Relaxed crystal structures

Cs3MnCl6 (P21/c), relaxed in PBE:
{"group": "P2_1/n", "cell": {"a": 8.122, "b": 8.129, "c": 11.002, "beta": 92.82}, "sites": [["Mn", "2a", 0, 0, 0], ["Cs", "2d", 0, 0, 0.5], ["Cs", "4e", 0.5143, 0.9433, 0.2447], ["Cl", "4e", 0.0857, 0.013, 0.2024], ["Cl", "4e", 0.7388, 0.1757, 0.0464], ["Cl", "4e", 0.1475, 0.241, 0.9632]]}

MnPCl8 (I-4), relaxed in PBE:
{"group": "I-4", "cell": {"a": 8.498, "c": 11.251}, "sites": [["Mn", "2a", 0, 0, 0], ["P", "2b", 0, 0, 0.5], ["Cl", "8g", 0.2381, -0.0358, 0.0758], ["Cl", "8g", 0.0848, 0.1702, 0.599]]}

MnPCl8 (P42/n), relaxed in PBE:
{"group": "P4_2/n", "origin": 1, "cell": {"a": 8.511, "c": 10.633}, "sites": [["Mn", "2a", 0, 0, 0], ["P", "2b", 0, 0, 0.5], ["Cl", "8g", 0.0306, 0.237, 0.0825], ["Cl", "8g", 0.078, 0.1745, 0.6034]]}

MnPCl8 (I-4), relaxed in PBE:
{"group": "I-4", "cell": {"a": 10.156, "c": 13.06}, "sites": [["P", "2a", 0, 0, 0], ["Mn", "2d", 0, 0.5, 0.75], ["Cl", "8g", 0.3931, 0.1761, 0.1938], ["Cl", "8g", 0.1465, 0.065, 0.0868]]}
